Relaxed crystal structures

Bi2(SeO3)3 (P21/c), relaxed in r2SCAN+rVV10:
{"group": "P2_1/c", "cell": {"a": 13.409, "b": 4.662, "c": 15.257, "beta": 118.29}, "sites": [["Bi", "4e", 0.1539, 0.1486, 0.342], ["Bi", "4e", 0.3292, 0.1409, 0.6867], ["Se", "4e", 0.0641, 0.7195, 0.1185], ["Se", "4e", 0.3322, 0.6211, 0.5179], ["Se", "4e", 0.4291, 0.5963, 0.8684], ["O", "4e", 0.0409, 0.6435, 0.7138], ["O", "4e", 0.0643, 0.0576, 0.4402], ["O", "4e", 0.1519, 0.0594, 0.6808], ["O", "4e", 0.2134, 0.6966, 0.4081], ["O", "4e", 0.288, 0.6671, 0.6048], ["O", "4e", 0.2949, 0.0276, 0.2896], ["O", "4e", 0.3254, 0.2463, 0.0098], ["O", "4e", 0.4143, 0.5479, 0.3425], ["O", "4e", 0.4886, 0.0297, 0.2992]]}

Ba3Te2O9 (R-3c), relaxed in r2SCAN+rVV10:
{"group": "R-3c", "cell": {"a": 10.134, "c": 14.124}, "sites": [["Ba", "18e", 0.339, 0, 0.25], ["Te", "12c", 0, 0, 0.1478], ["O", "18e", 0.8564, 0, 0.25], ["O", "36f", 0.0026, 0.1674, 0.4086]]}

Y2Ti3O9 (Pnma), relaxed in r2SCAN+rVV10:
{"group": "Pnma", "cell": {"a": 16.333, "b": 7.596, "c": 5.251}, "sites": [["Y", "4c", 0.0163, 0.25, 0.4902], ["Y", "4c", 0.1867, 0.25, 0.0164], ["Ti", "4a", 0, 0, 0], ["Ti", "8d", 0.1662, 0.5072, 0.5043], ["O", "4c", 0.1546, 0.25, 0.6034], ["O", "4c", 0.3304, 0.25, 0.9354], ["O", "4c", 0.4916, 0.25, 0.5865], ["O", "8d", 0.0619, 0.5303, 0.6857], ["O", "8d", 0.0959, 0.0665, 0.2076], ["O", "8d", 0.2414, 0.5348, 0.7748]]}

Y2Ti3O9 (Pna21), relaxed in r2SCAN+rVV10:
{"group": "Pna2_1", "cell": {"a": 16.328, "b": 5.25, "c": 7.607}, "sites": [["Y", "4a", 0.0164, 0.4895, 0.25], ["Y", "4a", 0.1869, 0.0162, 0.2516], ["Ti", "4a", 0.0013, 0.0027, 0.9932], ["Ti", "4a", 0.1656, 0.5037, 0.5092], ["Ti", "4a", 0.1666, 0.5047, -0.0051], ["O", "4a", 0.1546, 0.6031, 0.251], ["O", "4a", 0.3306, 0.9358, 0.2514], ["O", "4a", 0.4913, 0.5871, 0.253], ["O", "4a", 0.0619, 0.6862, 0.5315], ["O", "4a", 0.0618, 0.685, 0.9711], ["O", "4a", 0.096, 0.2063, 0.0684], ["O", "4a", 0.0959, 0.2081, 0.4349], ["O", "4a", 0.2414, 0.7744, 0.5356], ["O", "4a", 0.2413, 0.7745, 0.9667]]}
